Relaxed surfaces of Ta5Nb3O20 (C2/m)

Miller indices refer to the conventional cell with roughly a = 28.6 Å, b = 3.8 Å, c = 17.6 Å, beta = 125.0°. A slab's termination, or an adsorbate's site, needn't be the most stable one. Unless it was free, the lattice is the bulk crystal's, which may come from another functional.

A (001) slab (6 Nb, 40 O and 10 Ta atoms), relaxed in r2SCAN:
56
Lattice="3.8053 0 0 -1.9026 14.3505 0 0 0 27.7807" pbc="T T F"
O 1.903 5.258 7.623
O 0 7.226 7.611
O 0 11.33 7.59
O 1.903 13.335 7.619
O 1.903 1.29 7.666
O 0 2.959 7.667
O 1.903 9.264 7.825
Ta 0 0.724 8.085
Ta 1.903 3.506 8.089
Ta 1.903 7.357 8.101
Nb 1.903 11.175 8.09
O 1.903 11.33 9.841
O 0 0.763 9.854
O 1.903 3.465 9.855
O 1.903 7.213 9.87
O 1.903 1.217 11.824
O 0 2.988 11.827
O 0 7.185 11.827
O 1.903 9.279 11.794
O 0 11.363 11.802
O 1.903 5.282 11.941
O 1.903 13.27 11.921
Nb 0 0.686 11.993
Nb 1.903 3.518 12.009
Ta 1.903 7.398 11.98
Ta 1.903 11.161 11.998
O 0 0.89 13.884
O 1.903 3.308 13.896
O 1.903 7.359 13.892
O 1.903 11.19 13.889
Nb 0 0.68 15.772
Nb 1.903 3.513 15.788
Ta 1.903 7.388 15.783
Ta 1.903 11.151 15.801
O 1.903 13.267 15.84
O 1.903 5.279 15.859
O 1.903 1.211 15.954
O 0 2.981 15.957
O 0 7.186 15.979
O 1.903 9.27 15.986
O 0 11.364 15.954
O 0 0.733 17.926
O 1.903 3.436 17.926
O 1.903 7.219 17.94
O 1.903 11.336 17.911
Ta 0 0.693 19.691
Ta 1.903 3.474 19.696
Nb 1.903 7.374 19.691
Ta 1.903 11.192 19.68
O 1.903 9.285 19.956
O 1.903 1.239 20.114
O 0 2.909 20.114
O 1.903 5.214 20.161
O 0 7.219 20.19
O 0 11.323 20.17
O 1.903 13.291 20.157
